Relaxed point defects in SnGe4O9 (C2)

Each is one defect in a periodic cell, named by the atoms that it adds and removes. Nearby atoms may have rearranged, and its site needn't be the most stable one. Unless it was free, the lattice is the bulk crystal's, which may come from another functional.

Nb in place of one Ge atom (Ge19NbO45Sn5, atomic moments summing to 0.9 μB), loosely relaxed in HSE06:
70
Lattice="0.254 -5.7523 -8.4345 0.254 5.7523 -8.4345 9.3578 0 -4.1571" pbc="T T T"
O 8.946 -1.999 -17.448
O 5.466 0.939 -17.296
Sn 7.766 -0.042 -16.899
O 6.735 -1.969 -16.285
O 2.939 1.298 -16.057
Ge 5.177 -2.313 -15.521
Ge 8.875 3.494 -15.456
O 5.255 2.295 -15.155
O 4.679 -0.782 -14.794
O 1.777 -0.88 -14.741
O 9.064 -0.885 -14.695
Ge 3.191 0.194 -14.694
O 8.626 2.258 -14.269
O 1.167 2.079 -14.069
Ge 8.582 -2.4 -13.939
O 7.031 -2.004 -13.177
O 3.447 0.945 -13.147
Ge 9.534 2.264 -12.665
Ge 5.953 -3.492 -12.568
O 2.198 -2.907 -12.635
Sn 6.052 -0.062 -12.55
Ge 2.199 2.149 -12.523
O 5.71 3.144 -12.544
O 8.304 0.976 -12.117
O 4.835 -2.027 -12.019
O 8.433 3.81 -12.001
O 0.979 0.929 -11.935
Ge 3.257 -2.423 -11.315
Ge 6.826 3.567 -11.282
O 3.156 2.241 -10.964
O 6.804 -3.557 -10.92
O 7.211 -0.722 -10.568
Ge 4.793 -5.411 -10.469
O 2.668 -0.953 -10.522
Ge 1.206 0.066 -10.457
Ge 8.715 0.335 -10.54
O 6.337 5.061 -10.461
O 3.397 4.997 -10.408
O 3.342 -3.671 -10.076
O 6.763 2.246 -10.15
Ge 6.763 -2.246 -9.787
Ge 2.899 3.442 -9.733
O 5.167 -1.954 -9.103
O 1.258 3.715 -9.101
O 1.427 0.967 -8.985
O 8.83 1.018 -8.934
O 0.391 -2.93 -8.625
Sn 4.119 -0.068 -8.491
Ge 7.552 2.292 -8.482
O 7.736 -2.746 -8.438
Ge 4.133 -3.409 -8.346
O 3.809 2.921 -8.323
O 6.334 0.955 -7.985
O 3.099 -1.913 -7.854
Nb 1.443 -2.549 -7.006
O 0.892 2.133 -6.757
O 8.172 2.09 -6.714
O 0.742 -0.773 -6.276
O 8.097 -0.701 -6.307
O 5.15 -0.649 -6.323
Ge 6.632 0.435 -6.333
O 5.035 2.146 -5.908
Ge 4.64 -2.191 -5.589
Ge 0.933 3.393 -5.534
O 2.898 -2.088 -5.121
O 6.932 0.936 -4.669
Sn 1.825 -0.177 -4.347
Sn 9.15 -0.1 -4.283
O 4.445 0.997 -3.652
O 0.916 -2.008 -3.485

Nb in place of one Ge atom (Ge19NbO45Sn5, charge -1), loosely relaxed in HSE06:
70
Lattice="0.254 -5.7523 -8.4345 0.254 5.7523 -8.4345 9.3578 0 -4.1571" pbc="T T T"
O 8.947 -2.043 -17.5
O 5.424 0.985 -17.436
Sn 7.866 -0.153 -16.815
O 2.924 1.002 -16.282
O 6.813 -2.037 -16.168
Ge 5.197 -2.363 -15.506
Ge 8.881 3.412 -15.462
O 8.76 -3.583 -15.176
O 5.052 2.144 -15.206
O 4.648 -0.843 -14.786
O 9.059 -0.802 -14.811
Ge 3.22 0.208 -14.761
O 1.677 -0.729 -14.74
O 8.696 2.178 -14.247
Ge 8.607 -2.317 -13.972
O 7.002 -1.999 -13.261
O 3.378 0.946 -13.199
O 2.203 -2.82 -12.692
Ge 5.921 -3.493 -12.61
Ge 9.546 2.215 -12.577
Ge 2.207 2.261 -12.588
O 5.905 2.928 -12.602
Sn 5.964 -0.087 -12.524
O 0.925 1.012 -12.076
O 4.811 -2.017 -12
O 8.265 1.046 -11.935
O 8.518 3.753 -11.947
Ge 3.208 -2.339 -11.312
Ge 6.915 3.406 -11.256
O 6.805 -3.519 -10.968
O 3.016 2.125 -10.924
O 2.669 -0.808 -10.602
Ge 8.647 -0.105 -10.596
Ge 1.198 0.202 -10.555
O 6.45 4.982 -10.561
Ge 4.935 -5.564 -10.537
O 6.857 -0.671 -10.472
O 3.53 4.876 -10.452
O 3.041 -3.569 -10.097
O 6.67 2.236 -10.001
Ge 6.588 -2.287 -9.764
Ge 2.934 3.394 -9.735
O 4.977 -2.036 -9.096
O 8.864 0.909 -9.066
O 1.299 3.726 -9.116
O 1.378 0.888 -8.964
O 0.333 -2.448 -8.454
Sn 0.261 5.61 -8.48
Ge 3.924 -3.512 -8.438
O 7.589 -2.707 -8.389
Ge 7.641 2.187 -8.431
O 3.9 2.867 -8.373
Sn 3.992 -0.136 -8.349
O 2.94 -1.989 -7.824
O 6.421 0.928 -7.824
Nb 1.276 -1.891 -6.825
O 1.153 2.278 -6.846
O 5.187 -0.851 -6.28
Ge 6.64 0.202 -6.253
O 8.13 -0.806 -6.249
O 1.814 -0.247 -6.054
O 4.863 2.148 -5.857
O 0.966 -3.375 -5.785
Ge 0.946 3.461 -5.613
Ge 4.644 -2.392 -5.534
O 3.027 -2.144 -4.905
O 6.919 0.984 -4.721
Sn 1.616 0.268 -4.034
O 4.416 1.009 -3.617
O 0.867 -1.994 -3.539

Nb in place of one Ge atom (Ge19NbO45Sn5, charge -2, atomic moments summing to 0.8 μB), loosely relaxed in HSE06:
70
Lattice="0.254 -5.7523 -8.4345 0.254 5.7523 -8.4345 9.3578 0 -4.1571" pbc="T T T"
O 8.961 -1.978 -17.516
O 5.391 0.978 -17.284
Sn 7.909 -0.123 -16.851
O 6.772 -1.883 -16.277
Ge 5.202 -2.109 -15.487
Ge 8.969 3.412 -15.545
O 4.899 2.235 -15.084
O 9.054 -0.868 -14.839
O 4.677 -0.578 -14.751
O 1.783 -0.684 -14.658
Ge 3.12 0.532 -14.603
O 8.715 2.253 -14.273
O 2.058 2.061 -14.133
Ge 8.789 -2.435 -13.814
O 7.05 -2.079 -13.256
O 3.688 0.829 -12.908
Sn 5.825 -0.025 -12.783
O 6.128 3.067 -12.768
Ge 5.905 -3.464 -12.738
O 2.125 -2.806 -12.628
Ge 2.494 2.235 -12.391
O 4.793 -1.934 -12.116
O 1.121 1.07 -11.962
O 8.366 1.094 -12.019
O 8.59 3.893 -11.923
O 9.086 -4.114 -11.365
Ge 3.233 -2.302 -11.38
Ge 6.939 3.608 -11.316
O 6.399 -3.63 -10.905
O 3.348 2.302 -10.81
Ge 8.615 0.159 -10.563
O 6.361 5.112 -10.569
Ge 4.949 -5.229 -10.546
O 2.659 -0.863 -10.529
O 7.086 -0.806 -10.534
Ge 1.155 0.129 -10.502
O 3.444 5.147 -10.516
O 3.339 -3.593 -10.197
O 6.687 2.365 -10.135
Ge 6.656 -2.319 -9.75
Ge 2.987 3.615 -9.722
O 1.321 3.714 -9.177
O 8.803 1.036 -9.062
O 5.107 -1.979 -8.972
O 1.428 0.929 -8.985
O 7.816 -2.849 -8.548
Ge 0.272 2.3 -8.46
Ge 7.561 2.296 -8.515
Ge 3.952 -3.423 -8.396
Sn 3.901 -0.129 -8.379
O 3.852 3.157 -8.297
O 6.286 1.03 -8.022
O 2.578 -4.597 -7.859
O 2.829 -2.004 -7.938
Nb 1.003 -2.809 -7.327
O 1.171 2.283 -6.823
O 8.18 2.11 -6.747
O 8.088 -0.779 -6.555
O 0.524 -1.057 -6.453
Ge 6.744 0.397 -6.458
O 5.208 -0.688 -6.409
O 4.844 2.292 -5.956
Ge 4.748 -2.161 -5.551
Ge 0.981 3.507 -5.611
O 6.841 0.898 -4.775
O 3.256 -1.894 -4.644
Sn 9.261 0.026 -4.352
Sn 2.111 -0.136 -4.161
O 4.368 0.992 -3.789
O 1.025 -2.039 -3.526

Nb in place of one Ge atom (Ge19NbO45Sn5, charge -3), relaxed in HSE06:
70
Lattice="0.254 -5.7523 -8.4345 0.254 5.7523 -8.4345 9.3578 0 -4.1571" pbc="T T T"
O 8.962 -2.065 -17.47
O 5.463 0.793 -17.118
Sn 7.53 -0.055 -16.386
O 6.705 -2.042 -16.331
Ge 8.917 3.418 -15.587
Ge 5.077 -1.81 -15.433
O 5.485 2.415 -15.102
O 1.43 -0.649 -15.027
Ge 3.184 -0.073 -14.84
O 6.009 -0.379 -14.691
O 9.08 -1.019 -14.592
O 8.614 2.225 -14.353
Ge 8.532 -2.523 -13.838
O 3.387 0.783 -13.266
O 7.064 -2.114 -12.967
Ge 5.746 -3.438 -12.718
Ge 9.475 2.219 -12.735
Sn 5.948 0.084 -12.626
Ge 2.26 2.091 -12.568
Sn 9.61 5.538 -12.599
O 5.668 3.273 -12.513
O 8.221 0.912 -12.236
O 4.582 -2.058 -12.119
O 8.391 3.819 -12.117
O 1.053 0.857 -11.949
O 1.241 3.646 -11.883
O 1.848 -3.636 -11.738
Ge 6.835 3.662 -11.267
Ge 3.13 -2.57 -11.246
O 3.261 2.294 -11.02
O 6.364 -3.632 -10.875
O 7.36 -0.803 -10.563
Ge 8.788 0.427 -10.614
O 2.609 -1.078 -10.466
Ge 1.2 -0.014 -10.468
O 3.361 5.184 -10.515
O 6.326 5.157 -10.508
Ge 4.904 -5.194 -10.44
O 6.769 2.264 -10.23
O 3.7 -3.661 -9.946
Ge 6.782 -2.262 -9.825
Ge 2.932 3.559 -9.849
O 1.406 0.968 -9.052
O 1.287 3.691 -9.115
O 5.301 -1.878 -8.951
O 8.755 0.934 -8.937
O 7.826 -2.904 -8.581
Ge 7.556 2.332 -8.553
O 0.421 -2.926 -8.504
O 3.946 3.266 -8.457
Sn 4.29 0.041 -8.422
Ge 4.271 -3.411 -8.201
O 6.311 0.965 -8.004
O 3.188 -1.898 -7.797
O 2.77 -4.329 -7.501
Nb 1.517 -2.485 -6.992
O 0.655 2.045 -6.806
O 8.106 2.012 -6.67
O 0.734 -0.819 -6.611
O 8.042 -0.816 -6.467
Ge 6.786 0.441 -6.386
O 5.132 -0.527 -6.325
O 4.787 2.477 -5.976
O 0.898 -3.591 -5.663
Ge 4.668 -2.09 -5.594
Ge 1.077 3.44 -5.479
O 2.93 -2.252 -5.239
O 6.742 0.99 -4.721
Sn 2.096 0.245 -4.083
O 4.28 0.969 -3.733

F in place of one O atom (FGe20O44Sn5, charge +1), loosely relaxed in r2SCAN:
70
Lattice="0.254 -5.7523 -8.4345 0.254 5.7523 -8.4345 9.3578 0 -4.1571" pbc="T T T"
O 8.876 -1.979 -17.507
O 5.464 0.954 -17.315
Sn 7.741 -0.067 -16.816
O 2.948 0.945 -16.347
O 6.761 -1.975 -16.184
Ge 8.899 3.445 -15.564
Ge 5.148 -2.247 -15.475
O 4.942 2.146 -15.099
O 9.165 -0.899 -14.667
O 1.734 -0.773 -14.737
O 4.666 -0.722 -14.697
Ge 3.173 0.354 -14.709
O 8.554 2.228 -14.353
O 1.578 2.079 -14.314
Ge 8.577 -2.405 -13.923
Ge 1.183 -2.194 -13.854
O 6.97 -2.036 -13.254
O 3.502 0.909 -13.074
Ge 9.457 2.275 -12.786
Ge 5.861 -3.509 -12.675
Sn 5.818 -0.063 -12.696
O 6.031 3.011 -12.676
O 9.583 -2.93 -12.569
Ge 2.291 2.239 -12.557
O 2.092 -2.763 -12.493
O 4.799 -1.981 -12.032
O 1.008 0.998 -12.017
O 8.372 1.049 -11.993
O 8.6 3.71 -11.867
Ge 3.243 -2.291 -11.246
Ge 6.917 3.483 -11.245
O 6.551 -3.649 -10.927
O 3.178 2.217 -10.931
Ge 4.952 -5.404 -10.518
O 2.757 -0.786 -10.451
O 7.102 -0.809 -10.543
Ge 1.245 0.163 -10.494
Ge 8.605 0.154 -10.506
O 3.456 5.018 -10.505
O 6.442 5.045 -10.508
O 3.247 -3.625 -10.115
O 6.623 2.253 -10.051
Ge 6.602 -2.329 -9.775
Ge 2.939 3.473 -9.752
O 8.869 1.092 -9.052
O 1.27 3.734 -9.121
O 5.047 -1.993 -8.986
O 1.415 1.06 -8.987
O 7.775 -2.806 -8.566
Ge 7.549 2.257 -8.451
Ge 3.948 -3.496 -8.38
Sn 0.299 5.633 -8.412
Sn 4.072 -0.058 -8.293
O 3.831 3.006 -8.33
O 6.355 0.916 -7.921
O 2.857 -2.025 -7.786
Ge 1.264 -2.391 -7.091
O 8.318 2.094 -6.726
F 1.261 2.317 -6.658
O 8.197 -0.765 -6.355
O 0.702 -0.879 -6.342
O 5.237 -0.781 -6.347
Ge 6.747 0.284 -6.325
O 4.785 2.186 -5.901
Ge 4.697 -2.268 -5.528
O 3.098 -1.975 -4.802
O 6.881 0.968 -4.721
Sn 2.091 -0.117 -4.103
O 4.368 0.924 -3.718
O 0.953 -2.037 -3.531

F in place of one O atom (FGe20O44Sn5, charge -1), loosely relaxed in r2SCAN:
70
Lattice="0.254 -5.7523 -8.4345 0.254 5.7523 -8.4345 9.3578 0 -4.1571" pbc="T T T"
O 5.398 1.058 -17.438
O 9.057 -1.937 -17.311
Sn 8.018 -0.074 -16.639
O 2.946 0.926 -16.379
O 6.869 -2.01 -16.123
Ge 5.248 -2.375 -15.492
Ge 8.841 3.474 -15.473
O 4.933 2.2 -15.189
O 8.918 -3.381 -14.925
O 1.787 -0.786 -14.775
O 4.73 -0.809 -14.786
Ge 3.272 0.223 -14.804
O 9.224 -0.631 -14.641
O 9.052 2.138 -14.333
Ge 1.267 -2.241 -13.942
Ge 4.819 3.372 -13.886
Ge 8.866 -2.131 -13.676
O 3.352 1.075 -13.278
O 7.12 -1.92 -13.177
Ge 2.014 2.32 -12.893
O 2.361 -2.714 -12.662
Sn 6.024 -0.117 -12.567
Ge 5.986 -3.447 -12.53
O 5.831 2.922 -12.498
O 0.881 0.945 -12.289
O 8.319 1.026 -12.065
O 8.542 3.733 -11.989
O 4.735 -4.679 -11.939
O 4.911 -1.937 -11.883
Ge 3.249 -2.177 -11.246
Ge 6.983 3.389 -11.235
O 2.662 2.106 -10.956
O 6.923 -3.413 -10.91
Ge 1.305 0.579 -10.585
O 3.69 4.717 -10.606
Ge 5.018 -5.605 -10.487
O 2.751 -0.601 -10.547
O 6.52 4.922 -10.454
O 7.008 -0.627 -10.383
Ge 8.476 0.468 -10.38
O 2.933 -3.408 -10.057
O 7.09 2.122 -9.992
Ge 6.558 -2.225 -9.686
Ge 2.954 3.37 -9.746
O 4.9 -1.961 -9.071
O 1.418 3.764 -8.943
O 1.519 0.966 -8.849
O 8.944 0.958 -8.726
Ge 3.854 -3.465 -8.451
Sn 3.702 -0.116 -8.372
Ge 0.28 2.288 -8.36
O 4.036 2.847 -8.447
O 7.399 -2.747 -8.231
Ge 7.786 2.312 -8.132
O 2.669 -1.959 -7.804
O 6.48 1.073 -7.673
Ge 0.924 -2.167 -7.326
O 0.972 2.159 -6.625
O 0.512 -0.709 -6.37
O 5.08 -0.818 -6.166
Ge 6.539 0.196 -6.159
O 0.906 -3.464 -6.118
O 7.98 -0.896 -6.12
O 4.843 2.231 -5.754
O 2.943 -2.043 -4.855
O 6.913 1.006 -4.656
Sn 1.819 0.052 -4.166
O 0.731 -1.957 -3.755
F 1.059 0.19 -2.15
Sn 0.135 0.035 -0.199

F in place of one O atom (FGe20O44Sn5, charge -3), loosely relaxed in r2SCAN:
70
Lattice="0.254 -5.7523 -8.4345 0.254 5.7523 -8.4345 9.3578 0 -4.1571" pbc="T T T"
O 8.88 -2.049 -17.482
O 5.504 1.046 -17.275
Sn 7.92 -0.131 -16.818
O 6.657 -1.883 -16.349
O 3.019 0.883 -16.289
Ge 5.157 -2.134 -15.434
Ge 8.93 3.481 -15.431
O 4.98 2.231 -15.064
O 8.996 -0.82 -14.84
O 4.657 -0.647 -14.616
Ge 3.072 0.465 -14.556
O 1.731 -0.733 -14.536
O 1.905 2.021 -14.183
O 8.73 2.24 -14.218
Ge 8.793 -2.527 -13.896
O 7.049 -2.022 -13.234
O 3.638 0.88 -12.9
O 6.157 3.118 -12.802
Sn 5.882 -0.054 -12.723
Ge 5.948 -3.425 -12.642
Ge 9.605 2.3 -12.55
O 2.083 -2.819 -12.522
Ge 2.433 2.279 -12.42
O 4.795 -1.922 -12.007
O 8.398 1.01 -11.981
O 1.076 1.082 -11.971
O 8.617 3.787 -11.85
Ge 3.214 -2.302 -11.277
Ge 6.94 3.593 -11.321
O 6.608 -3.578 -10.864
O 3.228 2.271 -10.768
O 6.468 5.132 -10.566
Ge 5.005 -5.286 -10.488
O 2.612 -0.853 -10.453
O 7.16 -0.824 -10.509
Ge 8.7 0.116 -10.505
Ge 1.121 0.169 -10.488
O 3.598 5.056 -10.472
O 6.559 2.322 -10.181
O 3.301 -3.584 -10.086
Ge 6.621 -2.283 -9.669
Ge 2.975 3.603 -9.672
O 1.293 3.835 -9.115
O 1.424 0.98 -8.966
O 8.764 1.045 -9.021
O 5.044 -1.941 -8.931
Ge 7.404 2.229 -8.566
O 7.773 -2.765 -8.433
Ge 3.921 -3.471 -8.314
Sn 3.855 -0.117 -8.23
O 3.731 3.099 -8.184
O 6.186 0.856 -8.085
O 2.79 -2.075 -7.729
Ge 1.014 -2.586 -7.127
O 7.871 2.044 -6.795
O 1.185 2.238 -6.759
Ge 6.672 0.48 -6.398
O 7.992 -0.785 -6.286
O 5.117 -0.629 -6.317
O 0.774 -0.912 -6.221
O 4.904 2.242 -5.911
Ge 4.683 -2.159 -5.525
Ge 0.926 3.445 -5.529
O 6.834 0.937 -4.687
O 3.197 -1.96 -4.604
Sn 1.956 -0.009 -4.047
O 4.393 1.088 -3.665
O 0.967 -1.992 -3.478
F 0.931 0.492 -2.135
Sn 0.056 0.057 -0.217

F in place of one O atom (FGe20O44Sn5, charge -2, atomic moments summing to 0.8 μB), loosely relaxed in r2SCAN:
70
Lattice="0.254 -5.7523 -8.4345 0.254 5.7523 -8.4345 9.3578 0 -4.1571" pbc="T T T"
O 8.903 -2.036 -17.472
O 5.507 1.038 -17.282
Sn 7.892 -0.134 -16.815
O 6.698 -1.901 -16.292
O 3.01 0.924 -16.319
Ge 5.155 -2.15 -15.448
Ge 8.909 3.461 -15.421
O 4.978 2.254 -15.076
O 9.101 -0.898 -14.77
O 1.723 -0.757 -14.605
O 4.636 -0.655 -14.648
Ge 3.053 0.441 -14.615
O 1.753 2.03 -14.269
O 8.725 2.217 -14.212
Ge 8.736 -2.48 -13.823
O 7.056 -1.986 -13.199
O 3.577 0.932 -12.987
Sn 5.83 -0.02 -12.721
O 6.075 3.102 -12.722
Ge 5.933 -3.41 -12.622
Ge 9.609 2.271 -12.55
O 2.101 -2.815 -12.533
Ge 2.354 2.3 -12.491
O 4.8 -1.918 -12.025
O 8.377 1.006 -11.986
O 1.042 1.06 -11.999
O 8.612 3.766 -11.858
Ge 3.224 -2.294 -11.286
Ge 6.945 3.57 -11.285
O 6.623 -3.555 -10.862
O 3.187 2.262 -10.844
Ge 5.012 -5.314 -10.488
O 2.686 -0.81 -10.488
O 7.09 -0.776 -10.468
Ge 8.644 0.124 -10.5
Ge 1.177 0.173 -10.498
O 3.611 5.024 -10.496
O 6.498 5.127 -10.527
O 3.303 -3.567 -10.09
O 6.595 2.317 -10.117
Ge 6.613 -2.273 -9.66
Ge 2.982 3.563 -9.706
O 1.308 3.809 -9.117
O 1.449 0.975 -8.968
O 8.797 1.033 -9.003
O 5.038 -1.933 -8.92
Ge 7.472 2.253 -8.505
O 7.737 -2.775 -8.413
Ge 3.945 -3.456 -8.333
Sn 3.922 -0.073 -8.238
O 3.792 3.053 -8.245
O 6.251 0.902 -8.002
O 2.784 -2.043 -7.77
Ge 1.086 -2.539 -7.207
O 1.191 2.219 -6.763
O 8.01 2.074 -6.727
O 0.658 -0.991 -6.293
O 5.133 -0.63 -6.288
Ge 6.688 0.457 -6.337
O 7.999 -0.809 -6.232
O 4.916 2.254 -5.895
Ge 4.666 -2.161 -5.507
Ge 0.936 3.433 -5.538
O 3.122 -1.96 -4.685
O 6.858 0.983 -4.658
Sn 1.941 0.015 -4.011
O 4.406 1.074 -3.657
O 0.929 -1.989 -3.496
F 0.957 0.506 -2.116
Sn 0.057 -0.016 -0.19

F in place of one O atom (FGe20O44Sn5, atomic moments summing to 0.8 μB), loosely relaxed in r2SCAN:
70
Lattice="0.254 -5.7523 -8.4345 0.254 5.7523 -8.4345 9.3578 0 -4.1571" pbc="T T T"
O 8.992 -2.025 -17.467
O 5.412 0.91 -17.356
Sn 7.95 -0.148 -16.755
O 2.897 0.921 -16.267
O 6.817 -2.006 -16.195
Ge 5.194 -2.304 -15.541
Ge 8.89 3.442 -15.531
O 8.774 -3.603 -15.22
O 5.044 2.178 -15.208
O 4.743 -0.754 -14.776
O 1.792 -0.944 -14.658
Ge 3.196 0.169 -14.708
O 9.129 -0.821 -14.608
O 8.602 2.208 -14.334
Ge 8.592 -2.407 -13.965
Ge 1.413 -2.302 -13.493
O 6.95 -2.05 -13.337
O 3.489 0.998 -13.194
Ge 9.524 2.201 -12.754
Ge 5.834 -3.514 -12.722
Sn 5.943 -0.104 -12.711
O 9.498 -2.932 -12.552
Ge 2.234 2.264 -12.634
O 5.889 2.894 -12.617
Sn 9.592 5.537 -12.498
O 4.8 -1.985 -12.072
O 8.341 0.978 -12.053
O 1.004 1.003 -12.033
O 8.536 3.668 -11.988
O 1.996 -1.631 -11.831
Ge 6.915 3.401 -11.29
O 6.565 -3.708 -10.971
O 3.161 2.263 -11.026
Ge 3.535 -2.053 -10.827
Ge 1.406 -0.036 -10.68
Ge 5.048 -5.449 -10.557
O 7.182 -0.919 -10.613
O 3.48 5.032 -10.56
O 6.479 4.977 -10.572
Ge 8.627 0.145 -10.535
O 3.068 -3.578 -10.085
O 3.125 -0.448 -10.107
O 6.732 2.191 -10.063
Ge 6.597 -2.389 -9.798
Ge 2.936 3.492 -9.825
O 4.931 -2.075 -9.259
O 1.289 3.721 -9.156
O 1.43 0.95 -9.113
O 8.865 0.963 -9.016
Ge 3.899 -3.569 -8.392
O 7.622 -2.801 -8.45
Ge 7.627 2.228 -8.438
O 3.878 2.968 -8.429
Sn 3.329 0.235 -8.022
O 6.343 1.017 -7.867
O 2.8 -2.073 -7.805
Ge 1.208 -2.413 -7.097
F 1.119 2.193 -6.918
O 0.788 -0.793 -6.474
Ge 6.669 0.203 -6.356
O 5.228 -0.835 -6.29
O 8.182 -0.758 -6.342
O 4.661 2.218 -5.897
O 1.075 -3.606 -5.836
Ge 4.674 -2.333 -5.55
O 3.046 -1.967 -4.9
O 6.876 1.026 -4.821
Sn 2.15 -0.082 -4.097
O 4.373 0.905 -3.73
O 0.912 -1.995 -3.571

F in place of one O atom (FGe20O44Sn5, charge +1), relaxed in HSE06:
70
Lattice="0.254 -5.7523 -8.4345 0.254 5.7523 -8.4345 9.3578 0 -4.1571" pbc="T T T"
O 8.923 -1.974 -17.482
O 5.449 0.96 -17.378
Sn 7.757 -0.052 -16.8
O 2.956 0.953 -16.304
O 6.777 -1.996 -16.179
Ge 5.178 -2.324 -15.482
O 8.711 -3.558 -15.174
O 5.033 2.162 -15.163
O 1.755 -0.792 -14.735
O 4.691 -0.79 -14.712
Ge 3.226 0.258 -14.73
O 9.13 -0.794 -14.609
O 8.597 2.228 -14.381
Ge 8.601 -2.346 -13.928
Ge 1.218 -2.191 -13.826
O 6.977 -2.032 -13.272
O 3.492 0.972 -13.164
Ge 9.452 2.307 -12.802
Sn 5.87 -0.108 -12.676
Ge 5.896 -3.515 -12.638
O 9.603 -2.881 -12.586
Ge 2.235 2.244 -12.619
O 5.972 2.975 -12.636
O 2.208 -2.777 -12.543
O 1.001 0.962 -12.069
O 4.838 -1.989 -11.955
O 8.38 1.084 -11.991
O 8.569 3.726 -11.91
Ge 3.256 -2.296 -11.216
Ge 6.925 3.431 -11.246
O 6.699 -3.596 -10.962
O 3.088 2.185 -10.962
Ge 4.931 -5.523 -10.511
O 2.724 -0.783 -10.462
O 7.12 -0.777 -10.532
Ge 1.244 0.215 -10.512
Ge 8.606 0.209 -10.495
O 3.443 4.953 -10.506
O 6.427 4.978 -10.507
O 3.135 -3.592 -10.066
O 6.731 2.209 -10.035
Ge 6.599 -2.308 -9.801
Ge 2.915 3.414 -9.751
O 5.014 -1.997 -9.056
O 1.277 3.745 -9.102
O 8.882 1.041 -8.992
O 1.424 1.103 -9.004
O 7.675 -2.792 -8.512
Ge 3.943 -3.507 -8.392
Ge 7.606 2.259 -8.396
O 3.862 2.971 -8.356
Sn 0.271 5.682 -8.428
Sn 3.996 -0.117 -8.328
O 6.367 0.982 -7.84
O 2.868 -2.028 -7.747
Ge 1.245 -2.344 -7.087
Ge 8.616 -2.28 -7.142
F 1.218 2.303 -6.619
O 0.724 -0.791 -6.403
O 5.187 -0.817 -6.315
O 8.149 -0.767 -6.342
Ge 6.661 0.223 -6.296
O 1.174 -3.59 -5.871
O 4.774 2.182 -5.844
Ge 4.671 -2.334 -5.527
O 3.072 -2.004 -4.83
O 6.892 0.966 -4.74
Sn 2.072 -0.115 -4.138
O 0.911 -2.019 -3.558
O 4.393 0.948 -3.645

F in place of one O atom (FGe20O44Sn5, atomic moments summing to 0.8 μB), loosely relaxed in HSE06:
70
Lattice="0.254 -5.7523 -8.4345 0.254 5.7523 -8.4345 9.3578 0 -4.1571" pbc="T T T"
O 8.988 -2.014 -17.452
O 5.405 0.92 -17.371
Sn 7.931 -0.162 -16.753
O 2.909 0.927 -16.261
O 6.811 -2.011 -16.195
Ge 5.193 -2.308 -15.537
Ge 8.884 3.446 -15.54
O 8.765 -3.601 -15.215
O 5.04 2.195 -15.214
O 4.739 -0.761 -14.778
O 1.8 -0.924 -14.658
Ge 3.203 0.176 -14.71
O 9.152 -0.842 -14.605
O 8.626 2.211 -14.344
Ge 8.601 -2.415 -13.958
Ge 1.407 -2.267 -13.494
O 6.968 -2.052 -13.325
O 3.492 1.005 -13.202
Ge 9.521 2.207 -12.756
Ge 5.849 -3.516 -12.709
Sn 5.948 -0.117 -12.704
O 9.515 -2.939 -12.558
Ge 2.232 2.257 -12.635
O 5.892 2.894 -12.62
Sn 9.592 5.539 -12.513
O 4.809 -1.987 -12.058
O 8.344 0.979 -12.056
O 1.017 0.98 -12.044
O 8.522 3.678 -12.007
O 2.008 -1.64 -11.848
Ge 6.913 3.403 -11.295
O 6.586 -3.685 -10.974
O 3.138 2.262 -11.02
Ge 3.53 -2.061 -10.835
Ge 1.402 -0.029 -10.673
Ge 5.037 -5.457 -10.554
O 7.18 -0.908 -10.597
O 3.483 5.016 -10.562
O 6.463 4.971 -10.577
Ge 8.623 0.155 -10.537
O 3.061 -3.564 -10.074
O 3.099 -0.47 -10.104
O 6.755 2.204 -10.063
Ge 6.594 -2.381 -9.799
Ge 2.934 3.486 -9.819
O 4.927 -2.084 -9.271
O 1.295 3.721 -9.151
O 1.421 0.947 -9.113
O 8.865 0.963 -9.02
O 7.612 -2.798 -8.451
Ge 3.895 -3.56 -8.396
Ge 7.634 2.225 -8.433
O 3.883 2.979 -8.429
Sn 3.314 0.23 -8.036
O 6.36 1.017 -7.859
O 2.793 -2.07 -7.799
Ge 1.206 -2.414 -7.1
F 1.113 2.195 -6.937
O 0.767 -0.799 -6.49
Ge 6.662 0.204 -6.352
O 5.23 -0.834 -6.265
O 8.164 -0.771 -6.346
O 4.687 2.222 -5.888
O 1.082 -3.595 -5.835
Ge 4.674 -2.335 -5.548
O 3.053 -1.98 -4.885
O 6.871 1.015 -4.816
Sn 2.147 -0.108 -4.105
O 4.373 0.925 -3.706
O 0.903 -2.004 -3.58
